Relaxed structures from a DFT study of these cases:
- TiCl4 adsorbed on a full inhibitor layer of (dimethylamino)trimethylsilane (bound by SiMe3(NMe2) → SiC5H14N* + ½ H2; 1.9 per nm²) on bare Ru(0001)
- the reaction [C5H14NSi]* + TiCl4 → Cl* + [C5H14NSi]TiCl3* at a full inhibitor layer of (dimethylamino)trimethylsilane (bound by SiMe3(NMe2) → SiC5H14N* + ½ H2; 1.9 per nm²) on bare Ru(0001)
- the reaction TiCl4 → TiCl3* + Cl* at a full inhibitor layer of (dimethylamino)trimethylsilane (bound by SiMe3(NMe2) → SiC5H14N* + ½ H2; 1.9 per nm²) on bare Ru(0001)
- the reaction TiCl4 → TiCl4* (between the inhibitors) at a full inhibitor layer of (dimethylamino)trimethylsilane (bound by SiMe3(NMe2) → SiC5H14N* + ½ H2; 1.9 per nm²) on bare Ru(0001)
- TiCl4 adsorbed on a full inhibitor layer of (dimethylamino)trimethylsilane (bound by SiMe3(NMe2) → SiC5H14N* + ½ H2; 1.9 per nm²), less one molecule per cell, on bare Ru(0001)
- the reaction TiCl4 → TiCl3* + Cl* at a full inhibitor layer of (dimethylamino)trimethylsilane (bound by SiMe3(NMe2) → SiC5H14N* + ½ H2; 1.9 per nm²), less one molecule per cell, on bare Ru(0001)

They can include metastable forms and reference structures, such as a clean host or a free molecule. Learned potentials proposed many of the starting structures, and made any amorphous part.

A slab (C10H28N2Ru100Si2), relaxed in r2SCAN+rVV10 with the first 50 atoms held:
142
Lattice="13.485 0 0 -6.7425 11.6784 0 0 0 25" pbc="T T F"
Ru 0 1.557 6
Ru 2.697 1.557 6
Ru 5.394 1.557 6
Ru 8.091 1.557 6
Ru 10.788 1.557 6
Ru -1.349 3.893 6
Ru 1.348 3.893 6
Ru 4.045 3.893 6
Ru 6.742 3.893 6
Ru 9.439 3.893 6
Ru -2.697 6.229 6
Ru 0 6.229 6
Ru 2.697 6.229 6
Ru 5.394 6.229 6
Ru 8.091 6.229 6
Ru -4.046 8.564 6
Ru -1.349 8.564 6
Ru 1.348 8.564 6
Ru 4.045 8.564 6
Ru 6.742 8.564 6
Ru -5.394 10.9 6
Ru -2.697 10.9 6
Ru 0 10.9 6
Ru 2.697 10.9 6
Ru 5.394 10.9 6
Ru 1.348 0.779 8.126
Ru 4.045 0.779 8.126
Ru 6.742 0.779 8.126
Ru 9.439 0.779 8.126
Ru 12.136 0.779 8.126
Ru 0 3.114 8.126
Ru 2.697 3.114 8.126
Ru 5.394 3.114 8.126
Ru 8.091 3.114 8.126
Ru 10.788 3.114 8.126
Ru -1.349 5.45 8.126
Ru 1.348 5.45 8.126
Ru 4.045 5.45 8.126
Ru 6.742 5.45 8.126
Ru 9.439 5.45 8.126
Ru -2.697 7.786 8.126
Ru 0 7.786 8.126
Ru 2.697 7.786 8.126
Ru 5.394 7.786 8.126
Ru 8.091 7.786 8.126
Ru -4.046 10.121 8.126
Ru -1.349 10.121 8.126
Ru 1.348 10.121 8.126
Ru 4.045 10.121 8.126
Ru 6.742 10.121 8.126
Ru 2.695 1.565 10.24
Ru 5.396 1.568 10.246
Ru 8.095 1.559 10.246
Ru 6.741 3.893 10.247
Ru -0.002 6.227 10.249
Ru -1.346 8.559 10.226
Ru 4.046 8.566 10.248
Ru -2.697 10.888 10.25
Ru 0.008 10.888 10.249
Ru 5.386 10.891 10.245
Ru 0.005 1.569 10.252
Ru 10.776 1.562 10.252
Ru -1.341 3.888 10.259
Ru 1.348 3.887 10.263
Ru 4.045 3.894 10.256
Ru 9.438 3.897 10.261
Ru -2.699 6.227 10.252
Ru 2.695 6.228 10.257
Ru 5.394 6.231 10.251
Ru 8.091 6.23 10.251
Ru -4.049 8.565 10.251
Ru 1.341 8.571 10.261
Ru 6.741 8.558 10.259
Ru -5.385 10.909 10.256
Ru 2.688 10.895 10.257
Ru 12.126 0.748 12.293
Ru 1.299 0.761 12.336
Ru 4.039 0.768 12.301
Ru 6.72 0.797 12.299
Ru 9.44 0.803 12.295
Ru 2.723 3.12 12.295
Ru 8.099 3.126 12.303
Ru 10.749 3.124 12.298
Ru 5.381 3.153 12.301
Ru 4.046 5.448 12.306
Ru 6.742 5.442 12.304
Ru -1.361 5.481 12.291
Ru 1.355 5.471 12.295
Ru 9.439 5.457 12.304
Ru -2.703 7.787 12.298
Ru -0.019 7.761 12.29
Ru 2.711 7.767 12.294
Ru 5.388 7.778 12.307
Ru 8.097 7.781 12.305
Ru -4.044 10.08 12.301
Ru 4.044 10.092 12.287
Ru 6.76 10.111 12.319
Ru -1.355 10.166 12.331
Ru 0.01 3.145 12.407
Ru 1.375 10.095 12.412
C 0.048 0.229 14.035
C -1.178 11.512 14.028
H 12.394 0.45 14.153
H 6.336 0.691 14.171
H 4.647 0.283 14.467
H 6.866 10.883 14.472
N -0.001 3.111 14.724
N 1.325 10.106 14.729
H 11.42 2.591 14.831
H -1.726 4.329 14.811
H -1.064 7.937 14.838
H 3.211 11.042 14.84
H 8.586 0.49 14.865
H 3.048 2.017 14.937
H 0.462 5.162 14.914
H 1.294 7.99 14.936
H 2.905 8.72 14.946
H 1.874 4.095 14.95
C -1.382 3.365 15.199
C 2.197 11.196 15.224
Si 0.613 1.49 15.292
C 0.84 4.199 15.279
C 1.871 8.846 15.286
Si -0.405 10.336 15.263
C -1.236 8.702 15.6
H -2.319 8.867 15.626
C 2.427 1.556 15.708
H 2.768 0.522 15.829
H -1.427 3.391 16.295
H 2.232 11.207 16.32
H 0.801 4.204 16.378
H 1.865 8.869 16.386
H -0.927 8.313 16.575
H 2.588 2.076 16.657
H 12.165 0.923 16.797
H 6.733 0.568 16.851
C -0.247 1.086 16.914
C -0.381 11.223 16.92
H 0.185 0.161 17.307
H -1.409 11.271 17.292
H -0.1 1.859 17.674
H 0.208 10.692 17.673

A slab (C10Cl4H28N2Ru100Si2Ti), relaxed in r2SCAN+rVV10 with the first 50 atoms held:
147
Lattice="13.485 0 0 -6.7425 11.6784 0 0 0 25" pbc="T T F"
Ru 0 1.557 6
Ru 2.697 1.557 6
Ru 5.394 1.557 6
Ru 8.091 1.557 6
Ru 10.788 1.557 6
Ru -1.349 3.893 6
Ru 1.348 3.893 6
Ru 4.045 3.893 6
Ru 6.742 3.893 6
Ru 9.439 3.893 6
Ru -2.697 6.229 6
Ru 0 6.229 6
Ru 2.697 6.229 6
Ru 5.394 6.229 6
Ru 8.091 6.229 6
Ru -4.046 8.564 6
Ru -1.349 8.564 6
Ru 1.348 8.564 6
Ru 4.045 8.564 6
Ru 6.742 8.564 6
Ru -5.394 10.9 6
Ru -2.697 10.9 6
Ru 0 10.9 6
Ru 2.697 10.9 6
Ru 5.394 10.9 6
Ru 1.348 0.779 8.126
Ru 4.045 0.779 8.126
Ru 6.742 0.779 8.126
Ru 9.439 0.779 8.126
Ru 12.136 0.779 8.126
Ru 0 3.114 8.126
Ru 2.697 3.114 8.126
Ru 5.394 3.114 8.126
Ru 8.091 3.114 8.126
Ru 10.788 3.114 8.126
Ru -1.349 5.45 8.126
Ru 1.348 5.45 8.126
Ru 4.045 5.45 8.126
Ru 6.742 5.45 8.126
Ru 9.439 5.45 8.126
Ru -2.697 7.786 8.126
Ru 0 7.786 8.126
Ru 2.697 7.786 8.126
Ru 5.394 7.786 8.126
Ru 8.091 7.786 8.126
Ru -4.046 10.121 8.126
Ru -1.349 10.121 8.126
Ru 1.348 10.121 8.126
Ru 4.045 10.121 8.126
Ru 6.742 10.121 8.126
Ru 0.003 1.565 10.243
Ru 2.696 1.563 10.245
Ru 9.434 3.893 10.246
Ru -2.691 6.233 10.213
Ru 5.39 6.241 10.231
Ru -1.342 8.567 10.245
Ru 4.038 8.561 10.25
Ru 5.396 1.558 10.254
Ru 8.084 1.557 10.25
Ru 10.781 1.552 10.254
Ru -1.345 3.893 10.256
Ru 1.346 3.889 10.263
Ru 4.043 3.896 10.256
Ru 6.757 3.894 10.264
Ru 0.007 6.218 10.254
Ru 2.683 6.232 10.254
Ru 8.096 6.226 10.257
Ru -4.047 8.552 10.269
Ru 1.35 8.574 10.265
Ru 6.741 8.559 10.271
Ru -5.394 10.911 10.25
Ru -2.686 10.892 10.252
Ru 0.008 10.892 10.254
Ru 2.691 10.893 10.255
Ru 5.392 10.896 10.258
Ru 1.329 0.74 12.321
Ru 4.048 0.768 12.275
Ru 6.725 0.799 12.274
Ru 9.464 0.768 12.282
Ru 12.1 0.758 12.271
Ru 2.691 3.103 12.31
Ru 5.385 3.112 12.306
Ru 10.79 3.122 12.286
Ru 6.698 5.438 12.319
Ru -1.348 5.456 12.282
Ru 1.349 5.464 12.287
Ru 4.032 5.478 12.309
Ru -2.684 7.755 12.284
Ru -0.007 7.757 12.309
Ru 2.706 7.765 12.291
Ru 5.351 7.828 12.296
Ru -4.043 10.127 12.282
Ru -1.377 10.139 12.326
Ru 4.065 10.123 12.291
Ru 6.728 10.123 12.297
Ru -0.017 3.099 12.387
Ru 8.108 3.096 12.371
Ru 9.519 5.451 12.36
Ru 8.074 7.799 12.364
Ru 1.349 10.132 12.386
Cl 5.369 4.77 14.253
C 1.138 0.224 14.386
H 2.88 3.466 14.385
H 0.274 7.318 14.381
C -1.717 10.394 14.415
Ti 8.667 5.537 14.452
H 9.134 0.415 14.587
H 11.226 3.141 14.602
N 1.317 10.261 14.649
H 7.361 0.589 14.717
N -0.139 2.985 14.65
H -6.49 11.305 14.661
H -1.85 11.444 14.722
H 11.851 1.473 14.773
Cl 7.76 7.719 14.814
H -2.606 9.84 14.762
H -4.729 11.347 14.759
Cl 8.223 3.238 14.857
H 0.983 4.775 14.886
H -0.785 4.983 14.865
H 2.414 8.462 14.92
H 3.394 9.935 14.876
C 1.479 11.671 15.043
C 12.008 2.517 15.067
H 3.601 2.063 15.198
C 2.755 2.752 15.229
C 0.033 4.343 15.212
C 2.449 9.508 15.233
Si 1.129 1.841 15.288
H -1.226 7.373 15.336
C -0.218 7.788 15.261
Si -0.276 9.647 15.302
H 8.324 0.098 16.131
H 2.873 3.392 16.111
Cl -3.238 5.722 16.097
H 0.362 7.413 16.113
H 11.875 2.613 16.152
H -0.006 4.325 16.31
H 2.434 9.562 16.33
C 0.73 1.548 17.1
C -0.341 10.14 17.114
H -0.151 0.918 17.234
H -0.473 11.216 17.248
H 1.573 1.02 17.553
H -1.209 9.647 17.56
H 0.581 2.47 17.668
H 0.536 9.829 17.689
